Relaxed crystal structures

Cu3Au (Pm-3m), relaxed in PBE:
{"group": "Pm-3m", "cell": {"a": 3.78}, "sites": [["Cu", "3c", 0, 0.5, 0.5], ["Au", "1a", 0, 0, 0]]}

PtCu3 (Pm-3m), relaxed in PBE:
{"group": "Pm-3m", "cell": {"a": 3.727}, "sites": [["Cu", "3c", 0, 0.5, 0.5], ["Pt", "1a", 0, 0, 0]]}

IrCuB (Fddd), relaxed in PBE:
{"group": "Fddd", "origin": 2, "cell": {"a": 5.654, "b": 9.456, "c": 11.006}, "sites": [["Ir", "16g", 0.125, 0.125, 0.2529], ["Cu", "16g", 0.125, 0.125, 0.504], ["B", "16f", 0.125, 0.2973, 0.125]]}

IrCuB (Fdd2), relaxed in PBE:
{"group": "Fdd2", "cell": {"a": 8.731, "b": 10, "c": 6.549}, "sites": [["Ir", "16b", -0.0155, 0.3632, 0], ["B", "16b", 0.3096, 0.0177, 0.0234], ["Cu", "16b", 0.086, 0.1149, 0.0874]]}

Rh2Cu (P-3m1), relaxed in PBE:
{"group": "P-3m1", "cell": {"a": 2.687, "c": 6.483}, "sites": [["Cu", "1a", 0, 0, 0], ["Rh", "2d", "1/3", "2/3", 0.3315]]}

Ru2Cu (P-3m1), relaxed in PBE:
{"group": "P-3m1", "cell": {"a": 2.7, "c": 19.058}, "sites": [["Cu", "1a", 0, 0, 0], ["Cu", "2d", "1/3", "2/3", 0.106], ["Ru", "2d", "2/3", "1/3", 0.2199], ["Ru", "2d", "1/3", "2/3", 0.3298], ["Ru", "2d", "2/3", "1/3", 0.4425]]}

Ru4Os2Cu3 (P-3m1), relaxed in PBE:
{"group": "P-3m1", "cell": {"a": 2.715, "c": 38.063}, "sites": [["Cu", "2d", "1/3", "2/3", 0.0263], ["Cu", "2c", 0, 0, 0.079], ["Cu", "2d", "2/3", "1/3", 0.1317], ["Ru", "2d", "1/3", "2/3", 0.1887], ["Os", "2d", "2/3", "1/3", 0.2439], ["Ru", "2d", "1/3", "2/3", 0.3005], ["Ru", "2d", "2/3", "1/3", 0.3582], ["Os", "2d", "1/3", "2/3", 0.4147], ["Ru", "2d", "2/3", "1/3", 0.4713]]}

WCuB (Cmcm), relaxed in PBE:
{"group": "Cmcm", "cell": {"a": 3.132, "b": 13.922, "c": 3.06}, "sites": [["W", "4c", 0, 0.4132, 0.25], ["Cu", "4c", 0, 0.207, 0.25], ["B", "4c", 0, 0.0369, 0.25]]}

CrOsCu (P-3m1), relaxed in PBE:
{"group": "P-3m1", "cell": {"a": 2.669, "c": 37.787}, "sites": [["Cu", "2d", "1/3", "2/3", 0.0269], ["Cu", "2c", 0, 0, 0.0808], ["Cu", "2d", "2/3", "1/3", 0.1345], ["Os", "2d", "1/3", "2/3", 0.1936], ["Cr", "2d", "2/3", "1/3", 0.2466], ["Os", "2d", "1/3", "2/3", 0.3047], ["Cr", "2d", "2/3", "1/3", 0.3594], ["Os", "2d", "1/3", "2/3", 0.4168], ["Cr", "2d", "2/3", "1/3", 0.4719]]}

CrOs (P-3m1), no spin, relaxed in PBE:
{"group": "P-3m1", "cell": {"a": 2.688, "c": 8.501}, "sites": [["Cr", "2d", "1/3", "2/3", 0.125], ["Os", "2d", "2/3", "1/3", 0.3662]]}
